Relaxed structures from a DFT study of N2 adsorbed on Si-terminated TaSi2(10-12)

They can include metastable forms and reference structures, such as a clean host or a free molecule. Learned potentials proposed many of the starting structures, and made any amorphous part.

A slab (N2Si60Ta27), relaxed in rev-vdW-DF2 with the first 45 atoms held:
89
Lattice="14.3049 0 0 -4.6427 10.6756 0 0 0 25" pbc="T T F"
Si 10.787 1.638 6
Si 6.519 2.264 6.038
Si -0.298 5.197 6
Si 9.74 5.822 6.038
Si 2.923 8.755 6
Si -1.344 9.381 6.038
Si 13.721 0.529 6.488
Si 2.636 4.087 6.488
Si 5.857 7.646 6.488
Ta 8.317 0.564 6.88
Si 4.068 1.101 6.86
Ta 11.538 4.123 6.88
Si 7.289 4.66 6.86
Ta 0.454 7.681 6.88
Si 10.509 8.218 6.86
Ta 0.257 3.004 7.31
Ta 3.478 6.563 7.31
Ta 6.698 10.121 7.31
Ta 1.67 0.107 7.74
Ta 4.891 3.665 7.74
Ta 8.112 7.224 7.74
Si 9.069 3.049 7.759
Si -2.015 6.607 7.759
Si 1.205 10.166 7.759
Si 12.182 1.921 8.132
Si 1.098 5.48 8.132
Si 4.319 9.038 8.132
Si 6.761 2.045 8.581
Si 2.493 2.671 8.62
Si 9.981 5.604 8.581
Si 5.714 6.229 8.62
Si -1.103 9.162 8.581
Si 8.935 9.788 8.62
Si 9.695 0.936 9.069
Si -1.389 4.494 9.069
Si 1.831 8.053 9.069
Si 0.042 1.508 9.442
Si 3.263 5.067 9.442
Si 6.483 8.625 9.442
Ta 4.291 0.971 9.461
Ta 7.512 4.53 9.461
Ta 10.733 8.088 9.461
Ta 10.536 3.411 9.891
Ta -0.548 6.97 9.891
Ta 2.672 10.528 9.891
Ta 11.95 0.5 10.33
Si 5.046 3.447 10.314
Ta 0.862 4.076 10.305
Si 8.26 6.998 10.306
Ta 4.078 7.624 10.289
Si -2.823 10.555 10.333
Si 8.179 2.325 10.694
Si 11.407 5.884 10.695
Si 0.333 9.422 10.685
Si 2.723 2.489 11.211
Si 12.794 3.057 11.2
Si 5.917 6.019 11.247
Si 1.684 6.643 11.172
Si 9.216 9.57 11.155
Si 4.903 10.181 11.156
Si 5.682 1.351 11.694
Si 8.862 4.909 11.721
Si -2.228 8.461 11.715
Ta 3.504 4.983 12.021
Ta 6.724 8.511 12.023
Ta 0.304 1.339 12.125
Si 10.355 1.965 12.158
Si -0.698 5.492 12.219
Si 2.529 9.037 12.202
Ta 3.333 0.262 12.419
Ta 6.545 3.793 12.385
Ta 9.734 7.314 12.394
Ta 7.915 0.913 12.842
Ta 11.136 4.461 12.828
Ta 0.039 8.044 12.844
Si 4.348 7.426 12.931
Si 12.058 0.285 13.031
Si 1.074 3.847 12.951
Si 4.22 2.718 13.187
Si 7.34 6.199 13.242
N 1.818 0.3 13.618
Si 12.679 2.582 13.63
Si 8.866 3.314 13.628
Si 1.685 6.215 13.581
Si -2.233 6.882 13.63
Si 9.272 9.527 13.591
Si 5.003 9.855 13.57
Si 1.041 10.429 13.63
N 0.658 0.34 14.116

A slab (N2Si60Ta27), relaxed in rev-vdW-DF2 with the first 45 atoms held:
89
Lattice="14.3049 0 0 -4.6427 10.6756 0 0 0 25" pbc="T T F"
Si 10.787 1.638 6
Si 6.519 2.264 6.038
Si -0.298 5.197 6
Si 9.74 5.822 6.038
Si 2.923 8.755 6
Si -1.344 9.381 6.038
Si 13.721 0.529 6.488
Si 2.636 4.087 6.488
Si 5.857 7.646 6.488
Ta 8.317 0.564 6.88
Si 4.068 1.101 6.86
Ta 11.538 4.123 6.88
Si 7.289 4.66 6.86
Ta 0.454 7.681 6.88
Si 10.509 8.218 6.86
Ta 0.257 3.004 7.31
Ta 3.478 6.563 7.31
Ta 6.698 10.121 7.31
Ta 1.67 0.107 7.74
Ta 4.891 3.665 7.74
Ta 8.112 7.224 7.74
Si 9.069 3.049 7.759
Si -2.015 6.607 7.759
Si 1.205 10.166 7.759
Si 12.182 1.921 8.132
Si 1.098 5.48 8.132
Si 4.319 9.038 8.132
Si 6.761 2.045 8.581
Si 2.493 2.671 8.62
Si 9.981 5.604 8.581
Si 5.714 6.229 8.62
Si -1.103 9.162 8.581
Si 8.935 9.788 8.62
Si 9.695 0.936 9.069
Si -1.389 4.494 9.069
Si 1.831 8.053 9.069
Si 0.042 1.508 9.442
Si 3.263 5.067 9.442
Si 6.483 8.625 9.442
Ta 4.291 0.971 9.461
Ta 7.512 4.53 9.461
Ta 10.733 8.088 9.461
Ta 10.536 3.411 9.891
Ta -0.548 6.97 9.891
Ta 2.672 10.528 9.891
Ta 11.949 0.516 10.302
Si 5.047 3.455 10.307
Ta 0.865 4.077 10.305
Si 8.263 7.001 10.307
Ta 4.082 7.637 10.306
Si -2.814 10.561 10.31
Si 8.179 2.328 10.692
Si 11.4 5.885 10.697
Si 0.317 9.439 10.734
Si 2.706 2.466 11.246
Si 12.78 3.079 11.174
Si 1.689 6.661 11.181
Si 4.915 10.2 11.171
Si 5.927 6.026 11.257
Si 9.146 9.583 11.252
Si 5.664 1.384 11.673
Si 8.868 4.923 11.716
Si -2.191 8.483 11.719
Ta 0.293 1.411 12.023
Ta 3.514 4.969 12.017
Ta 6.733 8.53 12.024
Si 10.405 1.921 12.205
Si -0.669 5.471 12.204
Si 2.537 9.054 12.236
Ta 3.323 0.254 12.389
Ta 6.547 3.8 12.382
Ta 9.763 7.356 12.37
Ta 7.918 0.922 12.838
Ta 11.132 4.455 12.834
Si 12.222 0.255 12.944
Si 4.356 7.388 12.942
Si 1.134 3.785 12.95
Ta 0.064 8.029 12.96
Si 4.152 2.679 13.23
Si 7.369 6.227 13.243
Si -3.705 9.786 13.231
Si 1.696 6.125 13.547
Si 12.744 2.622 13.576
Si 8.863 3.313 13.618
Si -2.273 6.821 13.556
Si 4.907 9.771 13.574
Si 0.997 10.551 13.595
N -0.003 8.272 15.122
N -0.037 8.378 16.235

A slab (N2Si60Ta27), relaxed in rev-vdW-DF2 with the first 45 atoms held:
89
Lattice="14.3049 0 0 -4.6427 10.6756 0 0 0 25" pbc="T T F"
Si 10.787 1.638 6
Si 6.519 2.264 6.038
Si -0.298 5.197 6
Si 9.74 5.822 6.038
Si 2.923 8.755 6
Si -1.344 9.381 6.038
Si 13.721 0.529 6.488
Si 2.636 4.087 6.488
Si 5.857 7.646 6.488
Ta 8.317 0.564 6.88
Si 4.068 1.101 6.86
Ta 11.538 4.123 6.88
Si 7.289 4.66 6.86
Ta 0.454 7.681 6.88
Si 10.509 8.218 6.86
Ta 0.257 3.004 7.31
Ta 3.478 6.563 7.31
Ta 6.698 10.121 7.31
Ta 1.67 0.107 7.74
Ta 4.891 3.665 7.74
Ta 8.112 7.224 7.74
Si 9.069 3.049 7.759
Si -2.015 6.607 7.759
Si 1.205 10.166 7.759
Si 12.182 1.921 8.132
Si 1.098 5.48 8.132
Si 4.319 9.038 8.132
Si 6.761 2.045 8.581
Si 2.493 2.671 8.62
Si 9.981 5.604 8.581
Si 5.714 6.229 8.62
Si -1.103 9.162 8.581
Si 8.935 9.788 8.62
Si 9.695 0.936 9.069
Si -1.389 4.494 9.069
Si 1.831 8.053 9.069
Si 0.042 1.508 9.442
Si 3.263 5.067 9.442
Si 6.483 8.625 9.442
Ta 4.291 0.971 9.461
Ta 7.512 4.53 9.461
Ta 10.733 8.088 9.461
Ta 10.536 3.411 9.891
Ta -0.548 6.97 9.891
Ta 2.672 10.528 9.891
Ta 11.951 0.514 10.305
Si 5.042 3.436 10.311
Ta 0.865 4.07 10.3
Si 8.285 7.004 10.344
Ta 4.08 7.634 10.296
Si -2.822 10.55 10.317
Si 8.179 2.328 10.697
Si 11.384 5.888 10.713
Si 0.315 9.442 10.693
Si 12.771 3.085 11.175
Si 5.907 5.992 11.189
Si 1.696 6.641 11.167
Si 4.909 10.207 11.177
Si 2.701 2.454 11.259
Si 9.129 9.546 11.26
Si 5.652 1.353 11.708
Si 8.858 4.929 11.747
Si -2.219 8.449 11.729
Ta 0.281 1.417 12.016
Ta 3.505 4.963 12.019
Ta 6.701 8.518 12.022
Si 10.4 1.919 12.204
Si -0.663 5.461 12.188
Si 2.542 9.037 12.202
Ta 3.335 0.225 12.386
Ta 6.539 3.777 12.387
Ta 9.756 7.35 12.522
Ta 7.91 0.913 12.84
Ta 11.135 4.46 12.846
Ta 0.059 8.027 12.833
Si 1.134 3.819 12.945
Si 4.35 7.368 12.936
Si 12.191 0.242 12.952
Si 4.163 2.664 13.237
Si 7.193 6.215 13.216
Si -3.669 9.857 13.184
Si 12.735 2.602 13.577
Si 8.874 3.293 13.621
Si 1.689 6.2 13.567
Si -2.135 6.818 13.614
Si 4.864 9.737 13.579
Si 1.012 10.427 13.617
N 9.392 7.389 14.689
N 9.218 7.436 15.793

A slab (N2Si60Ta27), relaxed in rev-vdW-DF2 with the first 45 atoms held:
89
Lattice="14.3049 0 0 -4.6427 10.6756 0 0 0 25" pbc="T T F"
Si 10.787 1.638 6
Si 6.519 2.264 6.038
Si -0.298 5.197 6
Si 9.74 5.822 6.038
Si 2.923 8.755 6
Si -1.344 9.381 6.038
Si 13.721 0.529 6.488
Si 2.636 4.087 6.488
Si 5.857 7.646 6.488
Ta 8.317 0.564 6.88
Si 4.068 1.101 6.86
Ta 11.538 4.123 6.88
Si 7.289 4.66 6.86
Ta 0.454 7.681 6.88
Si 10.509 8.218 6.86
Ta 0.257 3.004 7.31
Ta 3.478 6.563 7.31
Ta 6.698 10.121 7.31
Ta 1.67 0.107 7.74
Ta 4.891 3.665 7.74
Ta 8.112 7.224 7.74
Si 9.069 3.049 7.759
Si -2.015 6.607 7.759
Si 1.205 10.166 7.759
Si 12.182 1.921 8.132
Si 1.098 5.48 8.132
Si 4.319 9.038 8.132
Si 6.761 2.045 8.581
Si 2.493 2.671 8.62
Si 9.981 5.604 8.581
Si 5.714 6.229 8.62
Si -1.103 9.162 8.581
Si 8.935 9.788 8.62
Si 9.695 0.936 9.069
Si -1.389 4.494 9.069
Si 1.831 8.053 9.069
Si 0.042 1.508 9.442
Si 3.263 5.067 9.442
Si 6.483 8.625 9.442
Ta 4.291 0.971 9.461
Ta 7.512 4.53 9.461
Ta 10.733 8.088 9.461
Ta 10.536 3.411 9.891
Ta -0.548 6.97 9.891
Ta 2.672 10.528 9.891
Ta 11.949 0.514 10.3
Si 5.046 3.442 10.312
Ta 0.865 4.073 10.302
Si 8.267 7 10.312
Ta 4.085 7.631 10.302
Si -2.817 10.559 10.312
Si 8.179 2.326 10.697
Si 11.399 5.884 10.697
Si 0.315 9.443 10.697
Si 12.777 3.083 11.175
Si 1.693 6.642 11.174
Si 4.914 10.2 11.174
Si 2.701 2.459 11.259
Si 5.922 6.018 11.26
Si 9.143 9.576 11.259
Si 5.649 1.36 11.713
Si 8.869 4.919 11.714
Si -2.215 8.477 11.714
Ta 0.287 1.41 12.023
Ta 3.509 4.969 12.023
Ta 6.729 8.528 12.021
Si 10.402 1.927 12.209
Si -0.682 5.484 12.21
Si 2.54 9.043 12.211
Ta 3.324 0.23 12.387
Ta 6.545 3.789 12.387
Ta 9.765 7.348 12.386
Ta 7.913 0.914 12.84
Ta 11.134 4.472 12.84
Ta 0.049 8.031 12.84
Si 12.209 0.264 12.939
Si 1.125 3.822 12.943
Si 4.347 7.381 12.943
Si 4.156 2.668 13.238
Si 7.377 6.228 13.24
Si -3.708 9.785 13.239
Si 12.761 2.64 13.578
Si 8.866 3.314 13.62
Si 1.677 6.201 13.576
Si -2.219 6.873 13.62
Si 4.9 9.76 13.576
Si 1.002 10.431 13.62
N 8.118 9.853 16.341
N 7.45 9.025 16.625
